Relaxed structures from a DFT study of P on O's site in Ta2O5 (C2/c)

They can include metastable forms and reference structures, such as a clean host or a free molecule. Learned potentials proposed many of the starting structures, and made any amorphous part.

A periodic cell (O49PTa20, charge +5), relaxed in HSE06:
70
Lattice="6.4114 -7.3006 0.0282 -7.7548 -2.4335 5.341 -5.068 -7.3006 -5.3974" pbc="T T T"
Ta -0.685 -13.429 -4.128
O -5.352 -6.799 -4.058
Ta -3.593 -6.031 -4.023
Ta -3.554 -10.911 -3.942
O -1.791 -14.929 -3.385
O -1.767 -10.052 -3.393
O -4.327 -9.466 -2.889
O 2.083 -11.906 -2.803
O -0.768 -12.426 -2.592
O -7.107 -9.895 -2.633
O -0.779 -7.519 -2.628
O -3.282 -11.816 -2.053
O 3.083 -9.323 -2.074
O -3.259 -6.936 -2.094
Ta -1.385 -10.957 -1.473
Ta -7.793 -8.433 -1.476
Ta -1.416 -6.044 -1.495
O -6.134 -12.673 -1.411
Ta 2.24 -10.847 -1.362
Ta -4.199 -8.431 -1.392
Ta -4.329 -13.321 -1.337
O 0.406 -10.366 -1.262
O -6.012 -7.753 -1.305
O 0.355 -5.405 -1.309
Ta 2.039 -6.223 -0.927
O -2.495 -14.224 -0.741
O -8.892 -11.844 -0.747
O -2.504 -9.415 -0.723
O 3.951 -6.961 -0.657
O -2.544 -4.533 -0.68
O -4.974 -14.807 -0.2
O 1.446 -2.724 -0.18
O 1.488 -7.815 -0.132
O -7.915 -14.36 0.019
O -1.369 -7.062 0.04
O -1.568 -2.127 0.037
O -1.445 -11.881 0.113
O -7.836 -9.451 0.066
O -5.081 -9.593 0.163
O -3.823 -7.516 0.522
O -3.994 -12.431 0.564
O -10.349 -10.045 0.581
O 2.439 -5.241 0.695
O -4.119 -3.063 0.799
Ta -2.02 -8.504 1.146
Ta -8.48 -10.943 1.173
O -6.884 -6.891 1.232
Ta -8.564 -6.032 1.153
P -4.626 -4.645 1.241
Ta -1.905 -3.548 1.219
O -6.716 -11.658 1.285
O -0.253 -4.377 1.332
Ta -4.957 -11.018 1.392
O -0.32 -9.277 1.387
Ta -5.368 -7.898 1.499
Ta 1.399 -8.509 1.637
O -3.182 -9.979 2.013
O -9.582 -7.577 1.952
O -3.215 -4.99 1.968
O -5.59 -4.423 2.431
O 0.69 -6.988 2.473
O -5.762 -9.45 2.566
O -2.156 -7.485 2.682
O -8.583 -5.058 2.722
O -4.74 -7.197 3.153
O -4.591 -2.075 3.357
Ta -2.7 -10.824 3.839
Ta -2.803 -6.106 3.871
O -0.964 -10.199 4.053
Ta -5.612 -3.632 4.215

A periodic cell (O49PTa20, charge +4, net moment 1 μB), relaxed in HSE06:
70
Lattice="6.4114 -7.3006 0.0282 -7.7548 -2.4335 5.341 -5.068 -7.3006 -5.3974" pbc="T T T"
Ta -0.694 -13.44 -4.115
Ta -3.588 -10.938 -3.964
O -5.362 -6.807 -4.038
Ta -3.619 -5.999 -3.969
O -1.782 -14.93 -3.381
O -1.765 -10.066 -3.397
O -4.319 -9.448 -2.965
O 2.1 -11.909 -2.724
O -0.764 -12.438 -2.583
O -7.114 -9.892 -2.62
O -0.77 -7.517 -2.6
O -3.29 -11.818 -2.063
O 3.098 -9.288 -2.057
O -3.248 -6.953 -2.065
Ta -1.391 -10.959 -1.474
Ta -1.439 -6.044 -1.474
Ta -4.317 -13.36 -1.37
O -6.121 -12.69 -1.418
Ta -4.221 -8.493 -1.418
Ta -7.794 -8.435 -1.443
Ta 2.249 -10.775 -1.29
O -6.002 -7.766 -1.3
O 0.355 -5.403 -1.336
O 0.396 -10.366 -1.238
Ta 2.028 -6.226 -0.936
O -2.513 -14.234 -0.748
O -8.871 -11.834 -0.735
O -2.441 -9.399 -0.746
O 3.947 -6.964 -0.664
O -2.539 -4.531 -0.666
O -4.982 -14.809 -0.169
O 1.471 -2.728 -0.19
O -4.991 -9.874 -0.128
O 1.41 -7.765 -0.146
O -1.442 -2.107 0.04
O -7.883 -14.361 0.062
O -1.46 -11.891 0.113
O -7.842 -9.467 0.071
O -1.397 -7.042 0.074
O -3.853 -7.666 0.499
O -4.011 -12.464 0.592
O -10.358 -10.035 0.601
O 2.439 -5.259 0.693
O -3.943 -2.813 0.674
Ta -8.482 -10.949 1.209
Ta -1.998 -8.528 1.154
O -6.986 -6.941 1.17
Ta -8.643 -6.012 1.162
Ta -1.962 -3.501 1.205
O -6.715 -11.615 1.349
Ta -4.94 -10.954 1.332
O -0.287 -4.361 1.308
O -0.297 -9.284 1.389
P -4.701 -5.026 1.354
Ta 1.464 -8.599 1.587
Ta -5.326 -7.567 1.615
O -3.14 -10.021 1.967
O -9.59 -7.584 1.974
O -3.221 -5.005 1.972
O -5.599 -4.378 2.432
O -5.63 -9.283 2.477
O 0.731 -7.029 2.476
O -2.214 -7.502 2.681
O -8.565 -5.076 2.745
O -4.741 -7.036 3.336
O -4.574 -2.075 3.366
Ta -2.695 -10.825 3.838
Ta -2.792 -6.099 3.922
O -0.952 -10.184 4.03
Ta -5.604 -3.602 4.24

A periodic cell (O49PTa20, charge +3), relaxed in HSE06:
70
Lattice="6.4114 -7.3006 0.0282 -7.7548 -2.4335 5.341 -5.068 -7.3006 -5.3974" pbc="T T T"
Ta -0.701 -13.422 -4.132
Ta -3.585 -10.928 -3.995
O -5.375 -6.804 -4.049
Ta -3.616 -6.032 -3.977
O -1.776 -14.897 -3.361
O -1.773 -10.066 -3.401
O -4.321 -9.451 -2.974
O 2.091 -11.971 -2.659
O -0.757 -12.426 -2.593
O -7.107 -9.882 -2.592
O -0.775 -7.516 -2.615
O -3.298 -11.815 -2.06
O -3.247 -6.988 -2.058
O 3.089 -9.338 -2.018
Ta -1.401 -10.968 -1.472
Ta -1.452 -6.054 -1.459
Ta -4.338 -13.342 -1.368
O -6.146 -12.686 -1.447
Ta -4.231 -8.53 -1.405
Ta -7.804 -8.416 -1.433
O -5.995 -7.769 -1.275
O 0.343 -5.403 -1.343
Ta 2.209 -10.862 -1.205
O 0.375 -10.354 -1.226
Ta 2.027 -6.208 -0.97
O -8.877 -11.82 -0.764
O -2.534 -14.227 -0.745
O -2.439 -9.412 -0.743
O 3.941 -6.978 -0.652
O -2.482 -4.527 -0.657
O 1.482 -2.722 -0.21
O -5.001 -14.791 -0.145
O -4.981 -9.93 -0.129
O 1.38 -7.716 -0.139
O -7.895 -14.348 0.035
O -1.468 -11.904 0.113
O -7.851 -9.46 0.068
O -1.409 -7.064 0.074
O -1.376 -2.12 0.063
O -3.859 -7.708 0.496
O -4.029 -12.466 0.614
O -10.373 -10.039 0.575
O 2.444 -5.249 0.685
O -3.843 -2.669 0.677
O -7.031 -6.974 1.145
Ta -8.516 -10.94 1.192
Ta -2.004 -8.561 1.167
Ta -8.679 -6.016 1.17
P -4.717 -5.059 1.211
Ta -1.964 -3.504 1.237
O -6.742 -11.605 1.346
O -0.279 -4.361 1.317
Ta -4.967 -10.954 1.384
O -0.285 -9.269 1.391
Ta 1.485 -8.582 1.567
Ta -5.332 -7.479 1.591
O -3.22 -4.999 1.911
O -3.13 -10.045 1.969
O -9.61 -7.594 1.977
O -5.567 -4.332 2.36
O -5.592 -9.267 2.484
O 0.735 -7.015 2.491
O -2.231 -7.509 2.671
O -8.557 -5.099 2.754
O -4.754 -7.012 3.354
O -4.572 -2.042 3.377
Ta -2.726 -10.865 3.863
Ta -2.825 -6.087 3.888
O -0.97 -10.205 4.004
Ta -5.61 -3.611 4.133

A periodic cell (O49PTa20, charge +2, net moment 1 μB), relaxed in HSE06:
70
Lattice="6.4114 -7.3006 0.0282 -7.7548 -2.4335 5.341 -5.068 -7.3006 -5.3974" pbc="T T T"
Ta -0.73 -13.413 -4.134
O -5.393 -6.801 -4.062
Ta -3.573 -10.927 -4.002
Ta -3.636 -6.048 -3.969
O -1.775 -14.894 -3.364
O -1.758 -10.069 -3.398
O -4.292 -9.449 -2.963
O 2.079 -11.984 -2.651
O -0.748 -12.428 -2.587
O -7.109 -9.89 -2.596
O -0.773 -7.516 -2.61
O -3.283 -11.822 -2.057
O 3.108 -9.364 -2.024
O -3.266 -6.995 -2.039
O -6.12 -12.671 -1.453
Ta -1.402 -10.97 -1.46
Ta -1.468 -6.059 -1.46
Ta -4.326 -13.345 -1.358
Ta -4.253 -8.549 -1.37
Ta -7.828 -8.426 -1.44
O -6.013 -7.793 -1.295
O 0.308 -5.387 -1.323
Ta 2.21 -10.864 -1.205
O 0.377 -10.35 -1.225
Ta 2.057 -6.117 -1.07
O -8.865 -11.8 -0.765
O -2.532 -14.233 -0.743
O -2.416 -9.416 -0.746
O 3.965 -6.959 -0.671
O -2.48 -4.518 -0.661
O -4.962 -10.053 -0.228
O 1.499 -2.706 -0.211
O -5.004 -14.8 -0.135
O 1.402 -7.649 -0.146
O -7.862 -14.323 0.06
O -1.464 -11.917 0.119
O -7.852 -9.463 0.069
O -1.462 -7.051 0.09
O -1.371 -2.11 0.061
O -4.029 -12.501 0.629
O -10.375 -10.039 0.575
O -3.922 -7.842 0.56
O 2.463 -5.236 0.697
O -3.837 -2.653 0.668
Ta -8.523 -10.938 1.193
Ta -2.039 -8.557 1.175
O -7.074 -7 1.163
Ta -8.7 -6.011 1.192
P -4.701 -5.056 1.18
Ta -1.96 -3.497 1.229
O -6.753 -11.62 1.336
O -0.272 -4.348 1.313
Ta -4.982 -10.948 1.361
O -0.296 -9.248 1.368
Ta 1.47 -8.539 1.49
Ta -5.386 -7.413 1.694
O -3.206 -4.991 1.891
O -3.103 -10.092 1.951
O -9.627 -7.6 1.989
O -5.556 -4.327 2.34
O -5.527 -9.355 2.461
O 0.735 -7.02 2.506
O -2.25 -7.508 2.691
O -8.532 -5.115 2.776
O -4.708 -6.925 3.449
O -4.574 -2.038 3.364
Ta -2.736 -10.856 3.858
Ta -2.807 -6.072 3.914
O -0.968 -10.207 3.989
Ta -5.602 -3.59 4.105

A periodic cell (O49PTa20, charge +1), relaxed in HSE06:
70
Lattice="6.4114 -7.3006 0.0282 -7.7548 -2.4335 5.341 -5.068 -7.3006 -5.3974" pbc="T T T"
Ta -0.779 -13.408 -4.139
O -5.396 -6.788 -4.067
Ta -3.702 -11.011 -3.96
Ta -3.645 -6.099 -3.969
O -1.785 -14.952 -3.373
O -1.752 -10.056 -3.387
O 2.174 -11.817 -2.913
O -4.253 -9.498 -2.817
O -0.786 -12.402 -2.621
O -7.241 -10.042 -2.618
O -0.799 -7.535 -2.553
O -3.241 -11.81 -2.019
O 3.167 -9.292 -2.039
O -3.304 -6.94 -2.04
Ta -1.443 -10.823 -1.597
O 0.316 -10.11 -1.481
Ta -7.871 -8.521 -1.502
O -6.088 -7.894 -1.457
Ta 2.112 -10.815 -1.382
Ta -1.462 -6.078 -1.42
Ta -4.253 -13.366 -1.271
O -6.032 -12.674 -1.332
Ta -4.3 -8.49 -1.292
O 0.303 -5.39 -1.275
Ta 2.072 -6.121 -1.187
O -2.403 -14.234 -0.683
O -8.83 -11.811 -0.679
O -2.433 -9.433 -0.669
O -2.662 -4.596 -0.696
O 3.953 -6.973 -0.643
P -5.717 -5.204 -0.295
O -4.946 -9.966 -0.172
O -4.893 -14.845 -0.148
O 1.439 -7.608 -0.119
O 1.45 -2.696 -0.069
O -0.921 -12.031 -0.022
O -7.829 -14.335 0.117
O -7.847 -9.435 0.099
O -1.455 -7.04 0.128
O -1.477 -2.245 0.066
O -3.798 -12.411 0.617
O -3.975 -2.764 0.628
O -10.34 -10.057 0.661
O -3.92 -7.659 0.65
O 2.436 -5.232 0.723
Ta -8.482 -10.907 1.202
Ta -8.532 -6.154 1.245
Ta -2.211 -3.701 1.23
O -6.698 -11.594 1.312
Ta -2.081 -8.519 1.279
O -0.399 -4.367 1.319
Ta -4.923 -10.897 1.397
O -0.323 -9.242 1.363
Ta 1.442 -8.554 1.467
O -6.797 -6.887 1.521
Ta -4.975 -6.321 1.626
O -3.102 -10.031 1.996
O -9.515 -7.611 1.993
O -3.182 -5.253 2.007
O -5.602 -9.407 2.52
O 0.802 -7.021 2.566
O -8.518 -5.062 2.713
O -5.63 -4.7 2.665
O -2.12 -7.534 2.818
O -4.626 -2.099 3.345
O -4.623 -6.99 3.527
Ta -2.752 -10.924 3.944
Ta -2.74 -6.046 3.986
O -0.99 -10.23 4.06
Ta -5.638 -3.655 4.128

A periodic cell (O49PTa20, charge -1), relaxed in HSE06:
70
Lattice="6.4114 -7.3006 0.0282 -7.7548 -2.4335 5.341 -5.068 -7.3006 -5.3974" pbc="T T T"
Ta -0.797 -13.38 -4.103
O -5.392 -6.704 -3.992
Ta -3.604 -6.044 -3.977
Ta -3.658 -10.892 -3.872
O -1.791 -14.959 -3.393
O -1.775 -10.042 -3.356
O 2.262 -11.735 -2.975
O -4.243 -9.415 -2.747
O -0.854 -12.392 -2.578
O -7.303 -10.075 -2.624
O -0.706 -7.543 -2.562
O -3.177 -6.96 -2.1
O -3.286 -11.797 -1.999
O 3.179 -9.318 -2.022
Ta -7.933 -8.555 -1.483
O -6.162 -8.013 -1.5
O -6.053 -12.688 -1.363
Ta -1.455 -10.881 -1.409
O 0.329 -10.197 -1.374
Ta -1.416 -6.057 -1.445
Ta -4.276 -13.363 -1.273
Ta 2.119 -10.869 -1.335
O 0.354 -5.377 -1.291
Ta -4.315 -8.327 -1.192
Ta 2.126 -6.066 -1.207
O -2.436 -14.249 -0.687
O -8.852 -11.833 -0.713
O -2.439 -9.354 -0.681
P -5.25 -5.677 -0.689
O -2.444 -4.51 -0.741
O 3.971 -6.954 -0.628
O -4.924 -14.897 -0.216
O -4.928 -9.937 -0.145
O 1.456 -7.581 -0.123
O 1.449 -2.688 -0.083
O -7.837 -14.321 0.125
O -1.47 -11.882 0.131
O -7.879 -9.469 0.099
O -1.477 -7.02 0.119
O -1.477 -2.172 0.13
O -3.963 -12.488 0.643
O -10.346 -10.064 0.623
O -3.993 -2.812 0.603
O 2.445 -5.183 0.733
O -3.925 -7.784 0.801
Ta -8.512 -10.951 1.235
Ta -8.489 -6.104 1.234
Ta -2.148 -3.705 1.217
O -6.723 -11.606 1.298
O -0.31 -9.239 1.337
Ta -2.088 -8.53 1.278
Ta -4.937 -10.922 1.383
Ta 1.447 -8.539 1.429
O -0.346 -4.319 1.371
O -6.8 -6.854 1.478
Ta -4.963 -6.16 1.473
O -9.5 -7.647 1.949
O -3.083 -10.073 2.002
O -3.133 -5.257 1.975
O -5.593 -9.45 2.563
O 0.811 -7.03 2.556
O -5.61 -4.635 2.559
O -2.074 -7.56 2.832
O -8.531 -5.118 2.788
O -4.664 -2.113 3.33
O -4.573 -6.996 3.461
Ta -2.782 -10.941 3.942
O -0.996 -10.253 4.044
Ta -2.768 -6.077 3.962
Ta -5.65 -3.665 4.121

A periodic cell (O49PTa20, net moment 1 μB), relaxed in HSE06:
70
Lattice="6.4114 -7.3006 0.0282 -7.7548 -2.4335 5.341 -5.068 -7.3006 -5.3974" pbc="T T T"
Ta -0.77 -13.406 -4.143
O -5.391 -6.788 -4.052
Ta -3.635 -6.088 -3.957
Ta -3.683 -11.002 -3.948
O -1.781 -14.947 -3.367
O -1.767 -10.056 -3.394
O 2.17 -11.831 -2.881
O -4.252 -9.495 -2.801
O -0.786 -12.393 -2.631
O -7.219 -10.024 -2.609
O -0.787 -7.535 -2.56
O -3.252 -11.817 -2.02
O 3.155 -9.298 -2.034
O -3.294 -6.946 -2.025
Ta -1.423 -10.813 -1.583
O 0.308 -10.083 -1.481
Ta -7.875 -8.519 -1.498
O -6.093 -7.88 -1.439
Ta -1.452 -6.07 -1.423
Ta -4.267 -13.355 -1.265
O -6.043 -12.684 -1.341
Ta 2.107 -10.852 -1.327
Ta -4.307 -8.486 -1.269
O 0.317 -5.389 -1.277
Ta 2.094 -6.098 -1.209
O -2.42 -14.247 -0.685
O -8.832 -11.814 -0.677
O -2.431 -9.434 -0.674
O -2.586 -4.567 -0.695
O 3.959 -6.973 -0.646
P -5.718 -5.178 -0.266
O -4.95 -9.975 -0.163
O -4.906 -14.849 -0.142
O 1.454 -7.588 -0.112
O 1.447 -2.687 -0.064
O -0.996 -12.039 -0.032
O -7.816 -14.336 0.121
O -7.855 -9.444 0.096
O -1.45 -7.042 0.123
O -1.46 -2.227 0.076
O -3.845 -12.428 0.618
O -3.956 -2.756 0.642
O -10.345 -10.06 0.662
O -3.913 -7.701 0.656
O 2.445 -5.223 0.722
Ta -8.486 -10.917 1.206
Ta -8.511 -6.167 1.235
Ta -2.185 -3.694 1.241
O -6.708 -11.608 1.301
O -0.319 -9.241 1.348
Ta -2.094 -8.52 1.274
O -0.38 -4.362 1.331
Ta -4.93 -10.925 1.403
Ta 1.439 -8.538 1.461
O -6.828 -6.903 1.5
Ta -4.967 -6.264 1.571
O -3.104 -10.041 1.988
O -9.532 -7.629 1.992
O -3.133 -5.226 2.019
O -5.607 -9.422 2.524
O 0.799 -7.029 2.573
O -8.52 -5.066 2.712
O -5.614 -4.698 2.679
O -2.105 -7.543 2.815
O -4.624 -2.099 3.346
O -4.584 -7.001 3.529
Ta -2.764 -10.941 3.931
O -0.996 -10.231 4.048
Ta -2.767 -6.059 3.974
Ta -5.645 -3.646 4.135

A periodic cell (O49PTa20, charge +7), relaxed in DD-RSH-CAM:
70
Lattice="6.4114 -7.3006 0.0282 -7.7548 -2.4335 5.341 -5.068 -7.3006 -5.3974" pbc="T T T"
Ta -0.731 -13.5 -4.382
O -5.356 -6.759 -4.111
Ta -3.517 -6.309 -4.109
Ta -3.578 -11.015 -3.993
O -1.792 -14.859 -3.363
O -1.657 -10.122 -3.398
O -4.169 -9.456 -2.825
O -0.907 -7.535 -2.656
O -7.064 -9.887 -2.639
O -0.367 -12.53 -2.5
O -3.088 -11.831 -2.072
O 3.112 -9.461 -2.099
O -3.394 -6.859 -2.129
Ta -1.487 -10.713 -1.622
Ta -8.027 -8.591 -1.58
Ta -1.516 -6.096 -1.465
O 0.368 -10.318 -1.365
O 0.263 -5.408 -1.412
O -6.005 -12.598 -1.303
Ta -4.242 -8.515 -1.287
O -6.241 -7.33 -1.299
Ta -4.253 -13.327 -1.179
Ta 1.986 -6.11 -1.233
P -6.385 -5.788 -1.16
Ta 2.211 -10.657 -0.967
O -2.517 -14.346 -0.673
O -8.823 -11.802 -0.738
O -2.472 -9.356 -0.718
O 4.017 -7.01 -0.672
O -2.618 -4.534 -0.679
O -5.072 -5.3 -0.559
O -1.08 -12.362 -0.306
O -5.021 -9.867 -0.2
O 1.451 -7.589 -0.161
O 1.516 -2.767 -0.167
O -4.972 -14.724 -0.022
O -1.513 -2.264 0.013
O -7.863 -14.307 0.11
O -7.802 -9.42 0.056
O -1.494 -7.027 0.083
O -10.325 -10.114 0.475
O -3.725 -12.358 0.577
O -3.934 -7.598 0.61
O 2.49 -5.234 0.647
O -4.018 -2.722 0.704
Ta -8.367 -10.894 1.117
Ta -8.551 -6.212 1.218
O -6.657 -11.606 1.298
O -0.365 -9.152 1.341
Ta -2.119 -8.446 1.302
O -6.686 -6.742 1.299
Ta -2.01 -3.676 1.267
Ta -4.906 -10.85 1.381
O -0.277 -4.353 1.356
Ta 1.326 -8.349 1.516
Ta -4.896 -6.222 1.635
O -3.105 -10.039 1.995
O -9.692 -7.571 1.98
O -3.11 -5.167 2.003
O -5.592 -4.561 2.376
O -5.586 -9.463 2.532
O 0.744 -6.936 2.588
O -8.479 -5.11 2.665
O -2.128 -7.494 2.836
O -4.661 -6.966 3.334
O -4.626 -2.089 3.291
Ta -2.676 -10.991 3.853
Ta -2.657 -6.01 3.974
Ta -5.625 -3.786 4.024
O -7.363 -3.007 4.011

A periodic cell (O49PTa20, charge +6, net moment 1 μB), relaxed in DD-RSH-CAM:
70
Lattice="6.4114 -7.3006 0.0282 -7.7548 -2.4335 5.341 -5.068 -7.3006 -5.3974" pbc="T T T"
Ta -0.688 -13.444 -4.108
O -5.346 -6.774 -4.054
Ta -3.6 -6.011 -4.011
Ta -3.504 -10.916 -3.921
O -1.812 -14.927 -3.367
O -1.745 -10.047 -3.387
O -4.297 -9.483 -2.874
O 2.104 -11.868 -2.839
O -7.148 -9.908 -2.704
O -0.778 -12.42 -2.596
O -0.783 -7.517 -2.641
O 3.106 -9.287 -2.107
O -3.265 -6.929 -2.104
O -3.262 -11.818 -2.049
Ta -1.37 -10.958 -1.469
Ta -7.79 -8.455 -1.503
Ta -1.409 -6.054 -1.532
O -6.115 -12.701 -1.371
Ta 2.276 -10.801 -1.422
Ta -4.195 -8.433 -1.401
O -6.023 -7.801 -1.361
Ta -4.308 -13.312 -1.3
O 0.435 -10.415 -1.262
O 0.358 -5.453 -1.306
Ta 2.048 -6.249 -0.913
O -2.487 -14.243 -0.737
O -8.888 -11.859 -0.739
O -2.503 -9.408 -0.713
O -2.584 -4.527 -0.669
O 3.963 -6.97 -0.644
O -4.945 -14.811 -0.193
O 1.522 -7.842 -0.109
O 1.463 -2.716 -0.148
O -7.848 -9.48 0.035
O -1.399 -7.034 0.028
O -1.577 -2.129 -0.008
O -7.899 -14.379 0.053
O -1.443 -11.892 0.099
O -5.073 -9.562 0.173
O -3.852 -7.486 0.515
O -3.974 -12.418 0.553
O -10.348 -10.038 0.59
O 2.45 -5.251 0.694
O -4.216 -3.164 0.766
Ta -2.026 -8.462 1.124
Ta -8.545 -6.037 1.143
Ta -8.442 -10.945 1.169
O -6.863 -6.871 1.212
Ta -1.842 -3.543 1.154
O -6.692 -11.639 1.294
O -0.216 -4.353 1.325
Ta -4.935 -10.994 1.368
O -0.346 -9.234 1.389
P -4.556 -4.544 1.447
Ta -5.37 -7.887 1.533
Ta 1.35 -8.446 1.677
O -3.181 -9.952 2.011
O -9.574 -7.565 1.962
O -3.196 -4.987 1.997
O 0.672 -6.95 2.482
O -5.632 -4.479 2.466
O -5.745 -9.461 2.576
O -2.184 -7.459 2.673
O -8.589 -5.04 2.691
O -4.747 -7.217 3.188
O -4.608 -2.114 3.314
Ta -2.687 -10.799 3.802
Ta -2.776 -6.133 3.926
O -0.949 -10.214 4.045
Ta -5.614 -3.618 4.303

A periodic cell (O49PTa20, charge +5), relaxed in DD-RSH-CAM:
70
Lattice="6.4114 -7.3006 0.0282 -7.7548 -2.4335 5.341 -5.068 -7.3006 -5.3974" pbc="T T T"
Ta -0.69 -13.425 -4.137
O -5.355 -6.764 -4.064
Ta -3.59 -6.029 -4.018
Ta -3.542 -10.91 -3.936
O -1.791 -14.915 -3.373
O -1.765 -10.043 -3.384
O -4.308 -9.479 -2.871
O 2.1 -11.911 -2.791
O -7.114 -9.877 -2.652
O -0.781 -12.411 -2.616
O -0.793 -7.507 -2.647
O -3.278 -11.826 -2.059
O 3.075 -9.326 -2.08
O -3.263 -6.947 -2.098
Ta -1.383 -10.966 -1.479
Ta -7.79 -8.434 -1.479
Ta -1.424 -6.048 -1.503
O -6.131 -12.704 -1.41
Ta 2.245 -10.852 -1.36
Ta -4.193 -8.441 -1.386
Ta -4.323 -13.327 -1.329
O 0.409 -10.403 -1.255
O -6.007 -7.784 -1.302
O 0.348 -5.444 -1.3
Ta 2.039 -6.229 -0.923
O -2.497 -14.23 -0.733
O -8.89 -11.846 -0.741
O -2.504 -9.428 -0.714
O 3.949 -6.971 -0.651
O -2.54 -4.532 -0.678
O -4.96 -14.798 -0.181
O 1.468 -2.71 -0.157
O 1.502 -7.807 -0.112
O -7.929 -14.368 -0.002
O -7.844 -9.459 0.05
O -1.392 -7.072 0.021
O -1.583 -2.133 0.018
O -1.46 -11.899 0.094
O -5.074 -9.59 0.183
O -3.826 -7.532 0.52
O -3.997 -12.424 0.555
O -10.348 -10.035 0.572
O 2.438 -5.236 0.684
O -4.118 -3.063 0.802
Ta -2.021 -8.5 1.138
Ta -8.569 -6.038 1.144
Ta -8.481 -10.935 1.168
O -6.905 -6.897 1.234
Ta -1.899 -3.538 1.212
O -6.718 -11.632 1.287
P -4.604 -4.621 1.261
O -0.245 -4.341 1.33
Ta -4.957 -11.021 1.396
O -0.32 -9.244 1.392
Ta -5.381 -7.89 1.501
Ta 1.4 -8.503 1.648
O -3.181 -9.976 2.02
O -9.589 -7.572 1.959
O -3.205 -4.967 1.973
O -5.562 -4.405 2.442
O 0.703 -6.995 2.493
O -5.749 -9.449 2.571
O -2.178 -7.473 2.661
O -8.603 -5.052 2.701
O -4.753 -7.208 3.154
O -4.588 -2.073 3.354
Ta -2.702 -10.829 3.829
Ta -2.802 -6.106 3.866
O -0.965 -10.233 4.048
Ta -5.606 -3.634 4.224

A periodic cell (O49PTa20, charge +4, net moment 1 μB), relaxed in DD-RSH-CAM:
70
Lattice="6.4114 -7.3006 0.0282 -7.7548 -2.4335 5.341 -5.068 -7.3006 -5.3974" pbc="T T T"
Ta -0.702 -13.436 -4.123
Ta -3.579 -10.937 -3.957
O -5.366 -6.773 -4.038
Ta -3.618 -5.996 -3.961
O -1.783 -14.922 -3.374
O -1.762 -10.057 -3.388
O -4.3 -9.46 -2.944
O 2.118 -11.91 -2.712
O -0.779 -12.427 -2.604
O -7.125 -9.88 -2.642
O -0.786 -7.506 -2.618
O -3.287 -11.828 -2.07
O 3.095 -9.29 -2.063
O -3.252 -6.962 -2.069
Ta -1.39 -10.966 -1.477
Ta -7.796 -8.443 -1.451
Ta -1.446 -6.049 -1.479
Ta -4.311 -13.365 -1.36
O -6.12 -12.724 -1.418
Ta -4.216 -8.501 -1.409
Ta 2.252 -10.773 -1.288
O -6.002 -7.8 -1.299
O 0.348 -5.438 -1.332
O 0.4 -10.396 -1.239
Ta 2.03 -6.232 -0.941
O -2.51 -14.243 -0.74
O -8.869 -11.84 -0.728
O -2.439 -9.409 -0.737
O 3.945 -6.975 -0.658
O -2.542 -4.531 -0.663
O 1.489 -2.714 -0.168
O -4.966 -14.8 -0.148
O -4.979 -9.867 -0.11
O 1.424 -7.755 -0.13
O -7.897 -14.371 0.043
O -1.456 -2.112 0.02
O -1.475 -11.905 0.095
O -7.853 -9.474 0.055
O -1.418 -7.051 0.058
O -3.862 -7.675 0.499
O -4.008 -12.455 0.588
O -10.357 -10.027 0.595
O 2.436 -5.255 0.678
O -3.947 -2.81 0.669
Ta -2.003 -8.523 1.15
Ta -8.483 -10.943 1.203
O -6.984 -6.93 1.18
Ta -8.644 -6.015 1.157
Ta -1.963 -3.491 1.193
O -6.712 -11.581 1.349
Ta -4.934 -10.95 1.336
O -0.285 -4.325 1.305
O -0.298 -9.252 1.391
P -4.688 -5.022 1.38
Ta 1.466 -8.596 1.592
Ta -5.328 -7.565 1.614
O -3.139 -10.015 1.974
O -9.593 -7.579 1.983
O -3.219 -4.989 1.98
O -5.579 -4.38 2.449
O -5.615 -9.275 2.478
O 0.748 -7.039 2.498
O -2.233 -7.491 2.663
O -8.582 -5.067 2.725
O -4.746 -7.043 3.33
O -4.572 -2.079 3.36
Ta -2.697 -10.827 3.829
Ta -2.793 -6.104 3.917
O -0.952 -10.217 4.029
Ta -5.6 -3.602 4.248

A periodic cell (O49PTa20, charge +3), relaxed in DD-RSH-CAM:
70
Lattice="6.4114 -7.3006 0.0282 -7.7548 -2.4335 5.341 -5.068 -7.3006 -5.3974" pbc="T T T"
Ta -0.709 -13.419 -4.139
O -5.378 -6.77 -4.05
Ta -3.577 -10.927 -3.988
Ta -3.615 -6.028 -3.969
O -1.776 -14.891 -3.355
O -1.771 -10.057 -3.393
O -4.303 -9.463 -2.953
O -0.774 -12.416 -2.614
O 2.108 -11.971 -2.649
O -7.118 -9.871 -2.614
O -0.793 -7.505 -2.632
O -3.295 -11.826 -2.067
O -3.251 -6.995 -2.061
O 3.087 -9.339 -2.024
Ta -1.402 -10.975 -1.476
Ta -1.46 -6.058 -1.464
Ta -4.332 -13.348 -1.358
O -6.144 -12.721 -1.446
Ta -4.226 -8.537 -1.397
Ta -7.806 -8.425 -1.441
O -5.996 -7.803 -1.273
O 0.337 -5.438 -1.34
Ta 2.213 -10.86 -1.205
O 0.377 -10.386 -1.226
Ta 2.029 -6.214 -0.974
O -8.875 -11.827 -0.758
O -2.531 -14.237 -0.738
O -2.438 -9.422 -0.734
O -2.486 -4.528 -0.654
O 3.94 -6.988 -0.646
O 1.498 -2.709 -0.189
O -4.985 -14.783 -0.126
O -4.968 -9.924 -0.114
O 1.394 -7.706 -0.122
O -7.909 -14.358 0.018
O -1.39 -2.125 0.043
O -1.485 -11.916 0.095
O -7.864 -9.466 0.053
O -1.428 -7.073 0.057
O -3.868 -7.716 0.496
O -4.026 -12.458 0.61
O -10.371 -10.03 0.569
O 2.441 -5.245 0.671
O -3.849 -2.665 0.671
Ta -8.517 -10.934 1.188
Ta -2.009 -8.556 1.162
O -7.026 -6.959 1.154
Ta -8.679 -6.018 1.164
P -4.702 -5.053 1.239
Ta -1.967 -3.493 1.225
O -6.739 -11.57 1.347
O -0.277 -4.325 1.315
Ta -4.961 -10.949 1.387
O -0.287 -9.238 1.393
Ta 1.487 -8.579 1.572
Ta -5.333 -7.477 1.593
O -3.216 -4.983 1.919
O -3.128 -10.038 1.975
O -9.612 -7.589 1.984
O -5.547 -4.335 2.377
O -5.577 -9.261 2.486
O 0.752 -7.025 2.513
O -2.251 -7.498 2.652
O -8.575 -5.09 2.734
O -4.758 -7.02 3.352
O -4.57 -2.048 3.37
Ta -2.727 -10.867 3.854
Ta -2.827 -6.093 3.884
O -0.968 -10.237 4.001
Ta -5.604 -3.612 4.144
